Relaxed structures: Fm-3m Li2O(111) on R-3 ZnPdF6(01-12)

6 cells of Li2O(111) on 2 of ZnPdF6(01-12), with [1-21] along [01-1-1]; the film is strained by +0.5% and −4.4% in the plane and +1.1% along its normal. The learned potential PET-MAD placed the film on the substrate, for up to three pairs of terminations. DFT then relaxed up to 6 Å on each side of the interface, with the rest of the substrate held and the rest of the film rigid, and the same atoms of each slab alone.

The interface (72 F, 84 Li, 42 O, 12 Pd and 12 Zn atoms), relaxed in r2SCAN+rVV10:
222
Lattice="0 5.3466 0 -9.7287 0 0 0 0 53.76" pbc="T T F"
F -9.03 2.516 6.779
F -4.166 2.516 6.779
F -5.747 0.674 7.922
F -0.883 0.674 7.922
F -6.421 3.334 7.934
F -1.557 3.334 7.934
Pd -4.878 2.309 8.482
Pd -0.013 2.309 8.482
Zn -7.228 4.956 8.676
Zn -2.364 4.956 8.676
F -8.198 1.282 9.008
F -3.334 1.282 9.008
F -8.896 3.961 9.02
F -4.032 3.961 9.02
F -5.618 2.07 10.296
F -0.754 2.07 10.296
F -6.476 4.756 10.467
F -1.612 4.756 10.467
F -8.836 0.148 11.582
F -3.971 0.148 11.582
F -8.098 2.868 11.608
F -3.234 2.868 11.608
Zn -4.877 1.846 12.146
Zn -0.013 1.846 12.146
Pd -7.293 4.516 12.189
Pd -2.428 4.516 12.189
F -6.501 0.827 12.738
F -1.636 0.827 12.738
F -5.733 3.555 12.754
F -0.869 3.555 12.754
F -8.064 4.279 13.927
F -3.2 4.279 13.927
F -8.961 1.618 14.019
F -4.097 1.618 14.019
F -6.428 2.342 15.192
F -1.563 2.342 15.192
F -5.66 5.07 15.207
F -0.796 5.07 15.207
Pd -4.864 1.382 15.765
Pd 0 1.382 15.765
Zn -7.296 4.055 15.765
Zn -2.432 4.055 15.765
F -8.166 0.421 16.338
F -3.301 0.421 16.338
F -8.933 3.04 16.322
F -4.069 3.04 16.322
F -5.632 1.145 17.511
F -0.767 1.145 17.511
F -6.529 3.83 17.603
F -1.665 3.83 17.603
F -8.092 1.936 18.792
F -3.228 1.936 18.792
F -8.86 4.555 18.776
F -3.995 4.555 18.776
Zn -4.864 0.921 19.35
Zn 0 0.921 19.35
Pd -7.296 3.594 19.35
Pd -2.432 3.594 19.35
F -5.733 2.634 19.923
F -0.869 2.634 19.923
F -6.501 5.253 19.907
F -1.636 5.253 19.907
F -8.064 3.358 21.096
F -3.2 3.358 21.096
F -8.961 0.697 21.188
F -4.097 0.697 21.188
F -6.428 1.421 22.361
F -1.563 1.421 22.361
F -5.66 4.149 22.377
F -0.796 4.149 22.377
Pd -4.871 0.456 22.923
Pd -0.008 0.461 22.912
Zn -7.273 3.124 22.995
Zn -2.42 3.129 22.975
F -8.921 2.103 23.489
F -4.066 2.104 23.494
F -8.18 4.838 23.494
F -3.334 4.826 23.525
F -5.708 0.184 24.637
F -0.876 0.262 24.611
F -6.434 2.794 24.841
F -1.65 2.965 24.802
F -8.816 3.632 25.846
F -3.334 1.043 26.045
F -8.088 0.883 26.081
F -3.88 3.79 26.297
Zn -0.021 5.24 26.302
Zn -4.975 0.035 26.425
Pd -7.269 2.616 26.589
Pd -2.319 2.624 26.635
F -0.839 1.41 27.229
F -6.364 4.264 27.331
F -1.225 4.134 27.444
F -5.719 1.496 27.5
F -8.2 2.598 28.264
F -3.004 2.339 28.409
Li -0.505 3.761 29.446
Li -2.025 1.14 29.548
Li -5.381 1.205 29.55
Li -7.001 3.786 29.454
Li -8.553 1.232 29.587
Li -3.687 3.754 29.613
O -0.472 2.051 30.448
O -8.576 4.75 30.381
O -5.326 4.726 30.384
O -2.1 4.721 30.422
O -6.932 2.051 30.523
O -3.77 2.053 30.579
Li -6.944 0.22 31.035
Li -3.718 0.24 31.046
Li -0.466 0.217 31.025
Li -8.579 2.947 31.057
Li -5.368 2.944 31.103
Li -2.087 2.914 31.086
Li -6.963 2.053 32.428
Li -0.461 2.053 32.404
Li -8.576 4.749 32.404
Li -5.329 4.749 32.417
Li -2.092 4.741 32.404
Li -3.719 2.062 32.47
O -6.956 0.271 33.107
O -3.714 0.274 33.116
O -0.466 0.275 33.099
O -8.58 2.958 33.105
O -5.337 2.963 33.13
O -2.087 2.953 33.115
Li -8.58 1.162 33.768
Li -5.342 1.162 33.775
Li -2.081 1.159 33.767
Li -6.959 3.836 33.768
Li -3.71 3.843 33.776
Li -0.469 3.833 33.763
Li -6.955 0.299 35.101
Li -3.712 0.299 35.101
Li -0.469 0.299 35.101
Li -8.577 2.973 35.101
Li -5.334 2.973 35.101
Li -2.091 2.973 35.101
O -8.577 1.184 35.77
O -5.334 1.184 35.77
O -2.091 1.184 35.77
O -6.955 3.858 35.77
O -3.712 3.858 35.77
O -0.47 3.858 35.77
Li -6.955 2.07 36.439
Li -3.712 2.07 36.439
Li -0.469 2.07 36.439
Li -8.577 4.743 36.439
Li -5.334 4.743 36.439
Li -2.091 4.743 36.439
Li -8.577 1.191 37.766
Li -5.334 1.191 37.766
Li -2.091 1.191 37.766
Li -6.955 3.864 37.766
Li -3.712 3.864 37.766
Li -0.469 3.864 37.766
O -6.955 2.076 38.435
O -3.712 2.076 38.435
O -0.47 2.076 38.435
O -8.577 4.749 38.435
O -5.334 4.749 38.435
O -2.091 4.749 38.435
Li -6.955 0.287 39.105
Li -3.712 0.287 39.105
Li -0.469 0.287 39.105
Li -8.577 2.961 39.105
Li -5.334 2.961 39.105
Li -2.091 2.961 39.105
Li -6.955 2.082 40.432
Li -3.712 2.082 40.432
Li -0.469 2.082 40.432
Li -8.577 4.755 40.432
Li -5.334 4.755 40.432
Li -2.091 4.755 40.432
O -6.955 0.293 41.101
O -3.712 0.293 41.101
O -0.47 0.293 41.101
O -8.577 2.967 41.101
O -5.334 2.967 41.101
O -2.091 2.967 41.101
Li -8.577 1.179 41.77
Li -5.334 1.179 41.77
Li -2.091 1.179 41.77
Li -6.955 3.852 41.77
Li -3.712 3.852 41.77
Li -0.469 3.852 41.77
Li -6.955 0.311 43.081
Li -3.712 0.311 43.081
Li -0.469 0.311 43.081
Li -8.576 2.984 43.081
Li -5.333 2.984 43.081
Li -2.09 2.984 43.081
O -8.572 1.197 43.734
O -5.329 1.197 43.734
O -2.086 1.197 43.734
O -6.95 3.87 43.734
O -3.708 3.87 43.734
O -0.465 3.87 43.734
Li -6.955 2.088 44.404
Li -3.712 2.088 44.404
Li -0.469 2.088 44.404
Li -8.576 4.761 44.404
Li -5.333 4.761 44.404
Li -2.091 4.761 44.404
Li -8.573 1.218 45.722
Li -5.33 1.218 45.722
Li -2.087 1.218 45.722
Li -6.952 3.891 45.722
Li -3.709 3.891 45.722
Li -0.466 3.891 45.722
O -6.953 2.105 46.39
O -3.711 2.105 46.39
O -0.468 2.105 46.39
O -8.575 4.779 46.39
O -5.332 4.779 46.39
O -2.089 4.779 46.39
Li -6.954 0.332 47.035
Li -3.711 0.332 47.035
Li -0.468 0.332 47.035
Li -8.576 3.005 47.035
Li -5.333 3.005 47.035
Li -2.09 3.005 47.035

The strained slab of Fm-3m Li2O(111) alone (84 Li and 42 O atoms), relaxed in r2SCAN+rVV10:
126
Lattice="0 5.3466 0 -9.7287 0 0 0 0 30.24" pbc="T T F"
Li -8.572 1.136 6.495
Li -5.329 1.136 6.495
Li -2.086 1.136 6.495
Li -6.95 3.809 6.494
Li -3.708 3.809 6.495
Li -0.465 3.809 6.494
O -6.951 2.032 7.138
O -3.708 2.032 7.138
O -0.465 2.032 7.138
O -8.572 4.705 7.137
O -5.329 4.705 7.138
O -2.086 4.705 7.138
Li -6.952 0.247 7.811
Li -3.708 0.247 7.81
Li -0.465 0.247 7.81
Li -8.573 2.921 7.81
Li -5.33 2.921 7.811
Li -2.086 2.921 7.811
Li -6.952 2.054 9.133
Li -3.708 2.055 9.134
Li -0.464 2.054 9.134
Li -8.573 4.728 9.135
Li -5.329 4.728 9.133
Li -2.087 4.728 9.133
O -6.952 0.269 9.801
O -3.708 0.269 9.801
O -0.466 0.269 9.801
O -8.573 2.942 9.801
O -5.33 2.942 9.801
O -2.087 2.942 9.801
Li -8.573 1.157 10.47
Li -5.331 1.156 10.469
Li -2.087 1.156 10.469
Li -6.952 3.83 10.469
Li -3.709 3.83 10.469
Li -0.467 3.83 10.469
Li -6.952 0.29 11.784
Li -3.709 0.29 11.784
Li -0.466 0.29 11.784
Li -8.573 2.963 11.784
Li -5.331 2.963 11.784
Li -2.088 2.963 11.784
O -8.573 1.175 12.453
O -5.331 1.175 12.453
O -2.088 1.175 12.453
O -6.952 3.848 12.453
O -3.709 3.848 12.453
O -0.466 3.848 12.453
Li -6.952 2.06 13.123
Li -3.709 2.06 13.123
Li -0.466 2.06 13.123
Li -8.573 4.734 13.123
Li -5.33 4.734 13.123
Li -2.087 4.734 13.123
Li -8.573 1.181 14.45
Li -5.331 1.181 14.45
Li -2.088 1.181 14.45
Li -6.952 3.855 14.45
Li -3.709 3.855 14.45
Li -0.466 3.855 14.45
O -6.952 2.066 15.119
O -3.709 2.066 15.119
O -0.466 2.066 15.119
O -8.573 4.739 15.119
O -5.331 4.739 15.119
O -2.088 4.739 15.119
Li -6.952 0.278 15.788
Li -3.709 0.278 15.788
Li -0.466 0.278 15.788
Li -8.573 2.951 15.788
Li -5.33 2.951 15.788
Li -2.087 2.951 15.788
Li -6.952 2.072 17.116
Li -3.709 2.072 17.116
Li -0.466 2.072 17.116
Li -8.573 4.746 17.116
Li -5.331 4.746 17.116
Li -2.088 4.746 17.116
O -6.952 0.284 17.785
O -3.709 0.284 17.785
O -0.466 0.284 17.785
O -8.573 2.957 17.785
O -5.331 2.957 17.785
O -2.088 2.957 17.785
Li -8.573 1.169 18.454
Li -5.33 1.169 18.454
Li -2.087 1.169 18.454
Li -6.952 3.842 18.454
Li -3.709 3.842 18.454
Li -0.466 3.842 18.454
Li -6.951 0.302 19.765
Li -3.708 0.302 19.765
Li -0.465 0.302 19.765
Li -8.573 2.975 19.765
Li -5.33 2.975 19.765
Li -2.087 2.975 19.765
O -8.569 1.187 20.418
O -5.326 1.187 20.418
O -2.083 1.187 20.418
O -6.947 3.861 20.418
O -3.704 3.861 20.418
O -0.461 3.861 20.418
Li -6.952 2.078 21.088
Li -3.709 2.078 21.088
Li -0.466 2.078 21.088
Li -8.573 4.752 21.088
Li -5.33 4.752 21.088
Li -2.087 4.752 21.088
Li -8.57 1.208 22.406
Li -5.327 1.208 22.406
Li -2.084 1.208 22.406
Li -6.948 3.881 22.406
Li -3.705 3.881 22.406
Li -0.463 3.881 22.406
O -6.95 2.096 23.074
O -3.707 2.096 23.074
O -0.464 2.096 23.074
O -8.572 4.769 23.074
O -5.329 4.769 23.074
O -2.086 4.769 23.074
Li -6.951 0.322 23.719
Li -3.708 0.322 23.719
Li -0.465 0.322 23.719
Li -8.572 2.995 23.719
Li -5.329 2.995 23.719
Li -2.086 2.995 23.719
